Relaxed structures from a DFT study of Fe on Mo's site at the 1/2⟨111⟩ screw dislocation in Mo (Im-3m)

They can include metastable forms and reference structures, such as a clean host or a free molecule. Learned potentials proposed many of the starting structures, and made any amorphous part.

The defect in the dipole's cell (FeMo692, net moment 2.3 μB), relaxed in PBEsol with the first 510 atoms held:
693
Lattice="26.8772 -24.396 1.3538 26.8772 24.396 -1.3538 0 0 8.1315" pbc="T T T"
Mo 27.551 21.079 -1.038
Mo 37.763 12.198 -0.619
Mo 18.612 9.994 -0.378
Mo 33.944 9.976 -0.445
Mo 33.944 14.419 -0.445
Mo 18.619 5.584 -0.28
Mo 22.465 7.778 -0.258
Mo 30.125 7.75 -0.296
Mo 26.304 9.98 -0.275
Mo 22.466 12.197 -0.3
Mo 30.128 12.197 -0.337
Mo 26.304 14.414 -0.275
Mo 22.464 16.616 -0.258
Mo 30.125 16.645 -0.294
Mo 30.104 3.303 -0.164
Mo 26.291 5.543 -0.197
Mo 26.291 18.851 -0.195
Mo 30.104 21.093 -0.162
Mo 18.591 1.157 -0.052
Mo 9.552 3.385 -0.087
Mo 22.445 3.35 -0.132
Mo 26.25 1.105 -0.048
Mo 26.25 23.29 -0.046
Mo 9.573 7.785 0.066
Mo 18.54 -3.298 0.217
Mo 14.756 -1.093 0.219
Mo 40.31 7.77 0.152
Mo 13.46 5.582 0.335
Mo 13.452 9.99 0.295
Mo 36.489 9.981 0.348
Mo 36.489 14.414 0.348
Mo 4.481 -1.073 0.375
Mo 50.574 -1.123 0.409
Mo 14.707 -5.544 0.492
Mo 8.275 1.167 0.533
Mo 17.328 7.789 0.514
Mo 32.672 7.75 0.537
Mo 32.672 12.197 0.495
Mo 32.671 16.646 0.538
Mo 4.43 3.369 0.609
Mo 21.183 9.991 0.593
Mo 28.854 9.975 0.601
Mo 25.027 12.197 0.622
Mo 21.183 14.403 0.593
Mo 28.854 14.42 0.602
Mo 10.887 -7.77 0.749
Mo 13.476 1.164 0.683
Mo 17.332 3.379 0.684
Mo 28.844 5.531 0.683
Mo 46.68 5.524 0.719
Mo 21.181 5.573 0.682
Mo 25.023 7.767 0.661
Mo 25.022 16.627 0.661
Mo 28.843 18.864 0.685
Mo 10.882 -3.336 0.824
Mo 28.804 1.088 0.845
Mo 24.998 3.333 0.777
Mo 8.274 5.585 0.841
Mo 24.997 21.062 0.779
Mo 24.946 -1.106 0.948
Mo 21.143 1.14 0.86
Mo 42.856 7.758 0.922
Mo 7.066 -5.528 0.996
Mo 17.288 -1.068 1.019
Mo 24.905 -18.852 1.096
Mo 24.905 -5.544 1.097
Mo 21.092 -3.304 1.065
Mo 12.16 3.405 1.129
Mo 12.16 7.783 1.13
Mo 39.037 9.986 1.128
Mo 32.578 -18.811 1.182
Mo 21.071 -16.646 1.194
Mo 28.732 -16.617 1.158
Mo 24.893 -14.415 1.175
Mo 21.069 -12.198 1.237
Mo 28.731 -12.198 1.2
Mo 24.893 -9.98 1.175
Mo 21.071 -7.75 1.196
Mo 28.732 -7.779 1.159
Mo 7.031 -1.067 1.238
Mo 17.253 -14.42 1.345
Mo 32.585 -14.402 1.279
Mo 17.252 -9.977 1.346
Mo 17.254 -5.528 1.26
Mo 35.217 7.758 1.334
Mo 16.033 9.992 1.327
Mo 35.216 12.198 1.302
Mo 35.217 16.638 1.335
Mo 13.438 -3.337 1.432
Mo 3.176 1.141 1.397
Mo 49.269 1.088 1.41
Mo 16.046 5.584 1.418
Mo 31.4 9.973 1.448
Mo 31.4 14.422 1.449
Mo 13.434 -12.198 1.52
Mo 13.433 -7.771 1.506
Mo 31.394 5.524 1.536
Mo 19.9 7.787 1.502
Mo 23.747 9.985 1.53
Mo 19.897 12.197 1.456
Mo 27.58 12.197 1.513
Mo 23.747 14.409 1.53
Mo 31.394 18.871 1.538
Mo 10.846 1.166 1.581
Mo 6.988 3.379 1.576
Mo 19.891 3.368 1.649
Mo 23.737 5.558 1.61
Mo 27.576 7.757 1.552
Mo 27.576 16.637 1.553
Mo 23.736 18.836 1.611
Mo 16.045 1.166 1.726
Mo 27.551 3.316 1.671
Mo 27.551 21.079 1.672
Mo 27.5 -23.273 1.845
Mo 9.613 -5.544 1.763
Mo 27.5 -1.123 1.845
Mo 23.697 1.122 1.766
Mo 23.645 -21.079 1.938
Mo 23.645 -3.317 1.94
Mo 19.838 -1.074 1.882
Mo 10.861 5.582 1.923
Mo 41.585 9.981 1.909
Mo 27.46 -18.837 2
Mo 27.46 -5.559 2.001
Mo 5.78 -3.297 2.04
Mo 9.564 -1.092 2.039
Mo 23.621 -16.638 2.058
Mo 31.297 -16.608 2.109
Mo 27.449 -14.409 2.081
Mo 23.616 -12.198 2.098
Mo 27.449 -9.986 2.081
Mo 23.62 -7.758 2.059
Mo 19.802 -5.525 2.075
Mo 15.989 -3.308 2.129
Mo 37.763 7.77 2.105
Mo 37.763 12.198 2.091
Mo 19.796 -14.423 2.162
Mo 31.3 -12.198 2.155
Mo 19.796 -9.974 2.163
Mo 1.927 -1.089 2.201
Mo 14.747 7.785 2.193
Mo 35.164 -14.403 2.285
Mo 15.981 -12.198 2.309
Mo 15.98 -7.759 2.277
Mo 51.823 1.105 2.303
Mo 5.729 1.157 2.31
Mo 14.768 3.384 2.347
Mo 18.612 9.994 2.332
Mo 33.944 9.976 2.265
Mo 33.944 14.419 2.266
Mo 47.969 3.303 2.419
Mo 18.619 5.584 2.431
Mo 30.125 7.75 2.415
Mo 26.304 9.98 2.436
Mo 22.466 12.197 2.411
Mo 30.128 12.197 2.373
Mo 26.304 14.414 2.436
Mo 30.125 16.645 2.417
Mo 12.16 -9.986 2.483
Mo 12.16 -5.555 2.483
Mo 12.159 -1.109 2.486
Mo 30.104 3.303 2.546
Mo 26.291 5.543 2.514
Mo 22.465 7.778 2.452
Mo 22.464 16.616 2.452
Mo 26.291 18.851 2.515
Mo 30.104 21.093 2.549
Mo 9.552 3.385 2.624
Mo 22.445 3.35 2.579
Mo 26.25 1.105 2.663
Mo 18.591 1.157 2.659
Mo 26.25 23.29 2.665
Mo 26.199 -21.062 2.832
Mo 8.331 -3.307 2.838
Mo 26.198 -3.333 2.834
Mo 22.392 -1.089 2.766
Mo 9.573 7.785 2.777
Mo 22.353 -18.865 2.926
Mo 30.016 -18.822 2.929
Mo 26.174 -16.628 2.949
Mo 26.174 -7.768 2.95
Mo 22.352 -5.531 2.928
Mo 18.54 -3.298 2.928
Mo 14.756 -1.093 2.93
Mo 40.31 7.77 2.862
Mo 22.342 -14.42 3.009
Mo 30.013 -14.404 3.018
Mo 26.17 -12.198 2.989
Mo 22.342 -9.975 3.01
Mo 30.013 -9.992 3.018
Mo 13.46 5.582 3.046
Mo 13.452 9.99 3.005
Mo 18.525 -16.647 3.072
Mo 33.869 -16.606 3.099
Mo 18.525 -12.198 3.116
Mo 18.525 -7.75 3.074
Mo 4.481 -1.073 3.086
Mo 50.574 -1.123 3.12
Mo 36.489 9.981 3.058
Mo 36.489 14.414 3.059
Mo 14.707 -5.544 3.203
Mo 8.275 1.167 3.243
Mo 17.328 7.789 3.224
Mo 32.672 7.75 3.247
Mo 32.672 12.197 3.205
Mo 32.671 16.646 3.249
Mo 37.745 -14.406 3.317
Mo 14.708 -9.982 3.263
Mo 4.43 3.369 3.32
Mo 21.183 9.991 3.303
Mo 28.854 9.975 3.312
Mo 25.027 12.197 3.332
Mo 21.183 14.403 3.303
Mo 28.854 14.42 3.313
Mo 13.476 1.164 3.394
Mo 17.332 3.379 3.394
Mo 28.844 5.531 3.393
Mo 46.68 5.524 3.429
Mo 21.181 5.573 3.393
Mo 25.023 7.767 3.371
Mo 25.022 16.627 3.372
Mo 28.844 18.864 3.396
Mo 10.887 -7.77 3.459
Mo 10.882 -3.336 3.535
Mo 24.998 3.333 3.488
Mo 24.997 21.062 3.489
Mo 21.143 1.14 3.571
Mo 28.804 1.088 3.556
Mo 8.274 5.585 3.552
Mo 42.856 7.758 3.633
Mo 28.753 -21.045 3.743
Mo 7.066 -5.528 3.707
Mo 17.288 -1.068 3.73
Mo 24.946 -1.106 3.658
Mo 24.905 -18.852 3.806
Mo 24.905 -5.544 3.808
Mo 21.092 -3.304 3.775
Mo 12.16 3.405 3.839
Mo 12.16 7.783 3.84
Mo 39.037 9.986 3.839
Mo 32.578 -18.811 3.893
Mo 21.071 -16.646 3.905
Mo 28.732 -16.617 3.869
Mo 24.893 -14.415 3.885
Mo 21.069 -12.198 3.948
Mo 28.731 -12.198 3.911
Mo 24.893 -9.98 3.886
Mo 21.071 -7.75 3.906
Mo 28.732 -7.779 3.869
Mo 7.031 -1.067 3.949
Mo 32.585 -14.402 3.989
Mo 17.254 -5.528 3.97
Mo 35.217 7.758 4.045
Mo 16.033 9.992 4.037
Mo 35.216 12.198 4.013
Mo 35.217 16.638 4.045
Mo 17.253 -14.42 4.055
Mo 17.253 -9.977 4.056
Mo 13.438 -3.337 4.143
Mo 3.176 1.141 4.108
Mo 49.269 1.088 4.12
Mo 16.046 5.584 4.129
Mo 13.434 -12.198 4.23
Mo 13.433 -7.771 4.217
Mo 31.394 5.524 4.246
Mo 19.9 7.787 4.213
Mo 23.747 9.985 4.24
Mo 31.4 9.973 4.158
Mo 19.897 12.197 4.166
Mo 27.58 12.197 4.223
Mo 23.747 14.409 4.24
Mo 31.4 14.422 4.159
Mo 31.394 18.871 4.248
Mo 10.846 1.166 4.292
Mo 6.988 3.379 4.286
Mo 23.737 5.558 4.321
Mo 27.576 7.757 4.262
Mo 27.576 16.637 4.264
Mo 23.736 18.836 4.321
Mo 16.045 1.166 4.437
Mo 27.551 3.316 4.381
Mo 19.891 3.368 4.359
Mo 27.551 21.079 4.383
Mo 9.613 -5.544 4.473
Mo 23.697 1.122 4.476
Mo 27.5 -23.273 4.556
Mo 23.645 -21.079 4.649
Mo 19.838 -1.074 4.593
Mo 27.5 -1.123 4.556
Mo 10.861 5.582 4.634
Mo 41.585 9.981 4.619
Mo 27.46 -18.837 4.71
Mo 27.46 -5.559 4.711
Mo 23.645 -3.317 4.651
Mo 9.564 -1.092 4.749
Mo 23.621 -16.638 4.768
Mo 31.297 -16.608 4.82
Mo 27.449 -14.409 4.792
Mo 23.616 -12.198 4.809
Mo 27.449 -9.986 4.792
Mo 23.62 -7.758 4.77
Mo 19.802 -5.525 4.785
Mo 5.78 -3.298 4.751
Mo 15.989 -3.308 4.839
Mo 37.763 7.77 4.815
Mo 37.763 12.198 4.802
Mo 19.796 -14.423 4.873
Mo 31.3 -12.198 4.865
Mo 19.796 -9.974 4.874
Mo 1.927 -1.089 4.911
Mo 14.747 7.785 4.903
Mo 35.164 -14.403 4.996
Mo 15.981 -12.198 5.019
Mo 15.98 -7.759 4.987
Mo 51.823 1.105 5.013
Mo 5.729 1.157 5.021
Mo 18.612 9.994 5.043
Mo 33.944 9.976 4.976
Mo 33.944 14.419 4.976
Mo 47.969 3.303 5.129
Mo 14.768 3.384 5.058
Mo 18.619 5.584 5.141
Mo 30.125 7.75 5.125
Mo 26.304 9.98 5.146
Mo 22.466 12.197 5.121
Mo 30.128 12.197 5.084
Mo 26.304 14.414 5.146
Mo 30.125 16.645 5.127
Mo 12.16 -9.986 5.193
Mo 12.16 -5.555 5.193
Mo 12.159 -1.109 5.196
Mo 26.291 5.543 5.224
Mo 22.465 7.778 5.163
Mo 22.464 16.616 5.163
Mo 26.291 18.851 5.226
Mo 30.104 3.303 5.257
Mo 9.552 3.385 5.334
Mo 22.445 3.35 5.289
Mo 30.104 21.093 5.259
Mo 26.25 1.105 5.373
Mo 18.591 1.157 5.369
Mo 26.25 23.29 5.375
Mo 26.199 -21.062 5.543
Mo 8.331 -3.307 5.549
Mo 26.198 -3.333 5.544
Mo 22.392 -1.089 5.476
Mo 9.573 7.785 5.487
Mo 22.353 -18.865 5.636
Mo 30.016 -18.822 5.64
Mo 22.352 -5.531 5.639
Mo 18.54 -3.298 5.638
Mo 14.756 -1.093 5.64
Mo 40.31 7.77 5.573
Mo 26.174 -16.628 5.66
Mo 22.342 -14.42 5.719
Mo 30.013 -14.404 5.729
Mo 26.17 -12.198 5.7
Mo 22.342 -9.975 5.72
Mo 30.013 -9.992 5.729
Mo 26.174 -7.768 5.661
Mo 13.452 9.99 5.716
Mo 18.525 -16.647 5.783
Mo 33.869 -16.606 5.809
Mo 18.525 -12.198 5.827
Mo 18.525 -7.75 5.785
Mo 4.481 -1.073 5.796
Mo 50.574 -1.123 5.83
Mo 13.46 5.582 5.756
Mo 36.489 9.981 5.769
Mo 36.489 14.414 5.769
Mo 14.707 -5.544 5.913
Mo 17.328 7.789 5.935
Mo 32.672 12.197 5.916
Mo 37.745 -14.406 6.027
Mo 14.708 -9.982 5.973
Mo 8.275 1.167 5.954
Mo 4.43 3.369 6.03
Mo 32.672 7.75 5.958
Mo 21.183 9.991 6.014
Mo 28.854 9.975 6.022
Mo 25.027 12.197 6.043
Mo 21.183 14.403 6.014
Mo 28.854 14.42 6.024
Mo 32.671 16.646 5.96
Mo 13.476 1.164 6.105
Mo 17.332 3.379 6.105
Mo 28.844 5.531 6.104
Mo 46.68 5.524 6.14
Mo 21.181 5.573 6.103
Mo 25.023 7.767 6.082
Mo 25.022 16.627 6.083
Mo 28.844 18.864 6.107
Mo 10.887 -7.77 6.17
Mo 10.882 -3.336 6.245
Mo 24.998 3.333 6.198
Mo 24.997 21.062 6.2
Mo 21.143 1.14 6.281
Mo 28.804 1.088 6.266
Mo 8.274 5.585 6.262
Mo 42.856 7.758 6.343
Mo 7.066 -5.528 6.417
Mo 17.288 -1.068 6.44
Mo 24.946 -1.106 6.369
Mo 28.753 -21.045 6.454
Mo 24.905 -18.852 6.517
Mo 24.905 -5.544 6.518
Mo 21.092 -3.304 6.486
Mo 39.037 9.986 6.549
Mo 32.578 -18.811 6.603
Mo 21.071 -16.646 6.615
Mo 28.732 -16.617 6.579
Mo 24.893 -14.415 6.596
Mo 28.731 -12.198 6.621
Mo 24.893 -9.98 6.596
Mo 21.071 -7.75 6.617
Mo 28.732 -7.779 6.58
Mo 12.16 3.405 6.55
Mo 12.16 7.783 6.551
Mo 32.585 -14.402 6.7
Mo 21.069 -12.198 6.658
Mo 17.254 -5.528 6.681
Mo 7.031 -1.067 6.659
Mo 16.033 9.992 6.748
Mo 35.216 12.198 6.724
Mo 17.253 -14.42 6.766
Mo 17.253 -9.977 6.767
Mo 3.176 1.141 6.819
Mo 49.269 1.088 6.83
Mo 16.046 5.584 6.839
Mo 35.217 7.758 6.756
Mo 35.217 16.638 6.756
Mo 13.434 -12.198 6.941
Mo 13.433 -7.771 6.927
Mo 13.438 -3.337 6.854
Mo 19.9 7.787 6.924
Mo 31.4 9.973 6.869
Mo 19.897 12.197 6.877
Mo 27.58 12.197 6.934
Mo 31.4 14.422 6.87
Mo 10.846 1.166 7.003
Mo 6.988 3.379 6.997
Mo 31.394 5.524 6.957
Mo 23.737 5.558 7.032
Mo 27.576 7.757 6.973
Mo 23.747 9.985 6.951
Mo 23.747 14.409 6.951
Mo 27.576 16.637 6.974
Mo 23.736 18.836 7.032
Mo 31.394 18.871 6.959
Mo 16.045 1.166 7.148
Mo 27.551 3.316 7.092
Mo 19.891 3.368 7.07
Mo 9.613 -5.544 7.184
Mo 23.697 1.122 7.187
Mo 27.5 -23.273 7.266
Mo 19.838 -1.074 7.304
Mo 27.5 -1.123 7.266
Mo 10.861 5.582 7.345
Mo 41.585 9.981 7.329
Mo 23.645 -21.079 7.359
Mo 27.46 -18.837 7.421
Mo 27.46 -5.559 7.421
Mo 23.645 -3.317 7.361
Mo 23.621 -16.638 7.479
Mo 31.297 -16.608 7.53
Mo 27.449 -14.409 7.502
Mo 23.616 -12.198 7.519
Mo 27.449 -9.986 7.502
Mo 23.62 -7.758 7.48
Mo 19.802 -5.525 7.496
Mo 5.78 -3.297 7.462
Mo 15.989 -3.308 7.55
Mo 9.564 -1.092 7.46
Mo 37.763 7.77 7.526
Mo 19.796 -14.423 7.583
Mo 31.3 -12.198 7.575
Mo 19.796 -9.974 7.584
Mo 1.927 -1.089 7.622
Mo 14.747 7.785 7.614
Mo 35.164 -14.403 7.705
Mo 15.981 -12.198 7.729
Mo 15.98 -7.759 7.698
Mo 51.823 1.105 7.724
Mo 5.729 1.157 7.732
Mo 47.969 3.303 7.84
Mo 14.768 3.384 7.769
Mo 12.16 -9.986 7.904
Mo 12.16 -5.555 7.904
Mo 12.159 -1.109 7.907
Mo 22.392 -1.089 8.187
Mo 26.199 -21.062 8.253
Mo 22.353 -18.865 8.346
Mo 22.352 -5.531 8.349
Mo 8.33 -3.307 8.26
Mo 26.198 -3.333 8.254
Mo 30.016 -18.822 8.35
Mo 26.174 -16.628 8.37
Mo 22.342 -14.42 8.429
Mo 30.013 -14.404 8.439
Mo 26.17 -12.198 8.41
Mo 22.342 -9.975 8.43
Mo 30.013 -9.992 8.439
Mo 26.174 -7.768 8.371
Mo 18.525 -16.647 8.493
Mo 33.869 -16.606 8.519
Mo 18.525 -12.198 8.537
Mo 18.525 -7.75 8.495
Mo 37.745 -14.406 8.737
Mo 14.708 -9.982 8.684
Mo 28.753 -21.045 9.164
Mo 14.741 12.198 -0.55
Mo 18.611 14.403 -0.378
Mo 44.13 5.526 -0.094
Mo 37.789 -1.23 0.141
Mo 40.311 3.331 0.081
Mo 33.882 -3.381 0.201
Mo 46.759 -3.369 0.299
Mo 42.904 -1.166 0.391
Mo 36.49 5.543 0.406
Mo 46.71 1.071 0.53
Mo 17.321 12.199 0.467
Mo 37.745 -9.99 0.603
Mo 37.748 -5.597 0.557
Mo 36.452 1.078 0.665
Mo 32.659 3.296 0.68
Mo 21.177 18.823 0.685
Mo 41.622 -7.785 0.836
Mo 42.865 3.306 0.777
Mo 32.617 -1.16 0.939
Mo 41.623 -3.377 1.005
Mo 28.755 -3.35 1.029
Mo 45.488 -5.583 1.078
Mo 39.018 1.1 1.133
Mo 39.036 5.554 1.128
Mo 32.586 -5.582 1.172
Mo 36.491 -3.396 1.219
Mo 49.318 -3.35 1.224
Mo 32.585 -9.993 1.277
Mo 45.46 -1.159 1.312
Mo 16.033 14.405 1.327
Mo 36.455 -12.198 1.449
Mo 36.45 -7.787 1.417
Mo 35.211 3.302 1.475
Mo 19.898 16.609 1.504
Mo 40.329 -9.989 1.649
Mo 41.627 1.097 1.583
Mo 45.416 3.296 1.575
Mo 40.327 -5.571 1.676
Mo 31.362 1.071 1.723
Mo 44.2 -7.787 1.869
Mo 35.177 -1.172 1.857
Mo 41.583 5.543 1.85
Mo 31.316 -3.368 1.953
Mo 31.299 -7.786 2.106
Mo 44.201 -3.377 2.052
Mo 40.38 -1.118 2.141
Mo 35.163 -5.579 2.18
Mo 48.017 -1.142 2.218
Mo 37.758 3.335 2.175
Mo 14.741 12.199 2.16
Mo 35.164 -9.99 2.282
Mo 18.611 14.403 2.333
Mo 39.042 -3.383 2.424
Mo 44.162 1.068 2.384
Mo 33.943 5.527 2.35
Mo 39.037 -12.197 2.482
Mo 39.038 -7.78 2.48
Mo 33.915 1.063 2.58
Mo 44.131 5.527 2.616
Mo 30.059 -1.141 2.746
Mo 42.913 -5.579 2.776
Mo 40.313 3.336 2.791
Mo 30.02 -5.573 2.924
Mo 33.887 -3.378 2.904
Mo 37.728 -1.157 2.851
Mo 46.759 -3.368 3.011
Mo 33.876 -12.197 3.143
Mo 33.871 -7.787 3.092
Mo 42.92 -1.164 3.107
Mo 36.489 5.543 3.116
Mo 46.713 1.071 3.241
Mo 17.321 12.199 3.178
Mo 37.745 -9.989 3.314
Mo 37.749 -5.566 3.267
Mo 36.448 1.091 3.375
Mo 32.659 3.295 3.39
Mo 21.176 18.822 3.396
Mo 41.618 -7.776 3.544
Mo 42.864 3.307 3.49
Mo 32.615 -1.159 3.649
Mo 41.627 -3.38 3.718
Mo 28.756 -3.35 3.739
Mo 45.488 -5.581 3.79
Mo 39.035 1.121 3.843
Mo 39.036 5.554 3.839
Mo 32.585 -5.58 3.882
Mo 49.317 -3.351 3.935
Mo 32.585 -9.993 3.987
Mo 36.446 -3.38 3.95
Mo 45.459 -1.159 4.025
Mo 16.032 14.406 4.036
Mo 36.455 -7.776 4.125
Mo 36.456 -12.197 4.16
Mo 35.209 3.307 4.186
Mo 19.897 16.609 4.214
Mo 41.627 1.092 4.298
Mo 45.415 3.295 4.285
Mo 40.328 -9.988 4.357
Mo 40.323 -5.566 4.399
Mo 31.361 1.071 4.434
Mo 44.202 -7.787 4.578
Mo 35.155 -1.163 4.569
Mo 41.584 5.543 4.562
Mo 31.314 -3.367 4.663
Mo 31.299 -7.786 4.816
Mo 44.186 -3.379 4.769
Mo 40.349 -1.15 4.838
Mo 35.159 -5.578 4.892
Mo 48.015 -1.142 4.929
Mo 37.76 3.337 4.887
Mo 14.741 12.198 4.871
Mo 35.164 -9.991 4.992
Mo 18.611 14.402 5.043
Mo 44.159 1.063 5.095
Mo 33.943 5.527 5.06
Mo 39.037 -12.197 5.192
Mo 39.035 -7.78 5.188
Mo 39.027 -3.381 5.225
Mo 33.913 1.067 5.291
Mo 44.131 5.527 5.327
Mo 42.91 -5.579 5.489
Mo 30.058 -1.141 5.456
Mo 37.697 -1.122 5.547
Mo 40.315 3.335 5.504
Mo 30.019 -5.572 5.635
Mo 33.872 -3.377 5.621
Mo 46.758 -3.369 5.721
Mo 33.873 -7.786 5.802
Mo 42.898 -1.173 5.819
Mo 36.49 5.543 5.828
Mo 33.876 -12.197 5.853
Mo 17.321 12.198 5.888
Mo 37.744 -9.989 6.023
Mo 37.746 -5.569 5.99
Mo 46.711 1.071 5.952
Mo 36.447 1.099 6.088
Mo 32.658 3.296 6.101
Mo 21.177 18.822 6.106
Mo 42.863 3.302 6.202
Mo 41.623 -7.787 6.252
Mo 41.58 -3.397 6.449
Mo 32.613 -1.159 6.363
Mo 45.487 -5.583 6.5
Mo 28.755 -3.35 6.45
Mo 32.585 -5.582 6.594
Mo 49.318 -3.351 6.646
Mo 39.051 1.1 6.553
Mo 39.037 5.554 6.551
Mo 32.586 -9.992 6.698
Mo 36.449 -3.377 6.663
Mo 45.457 -1.16 6.735
Mo 16.033 14.404 6.747
Mo 36.451 -7.784 6.833
Mo 36.456 -12.197 6.87
Mo 35.209 3.306 6.899
Mo 19.897 16.609 6.925
Mo 41.622 1.077 7.007
Mo 45.415 3.296 6.995
Mo 40.328 -9.99 7.068
Mo 40.325 -5.598 7.108
Mo 31.364 1.071 7.145
Mo 44.2 -7.787 7.289
Mo 35.171 -1.166 7.285
Mo 41.583 5.543 7.271
Mo 31.314 -3.368 7.374
Mo 31.299 -7.786 7.527
Mo 44.191 -3.381 7.471
Mo 40.288 -1.225 7.55
Mo 35.16 -5.584 7.603
Mo 48.015 -1.142 7.639
Mo 37.762 3.332 7.598
Mo 35.164 -9.991 7.703
Mo 44.157 1.063 7.804
Mo 33.944 5.525 7.771
Mo 39.037 -12.198 7.903
Mo 39.037 -7.789 7.9
Fe 39.035 -3.525 7.89
Mo 33.917 1.063 8.002
Mo 42.913 -5.585 8.197
Mo 30.059 -1.141 8.167
Mo 30.019 -5.573 8.345
Mo 33.873 -7.787 8.514
Mo 33.876 -12.197 8.564
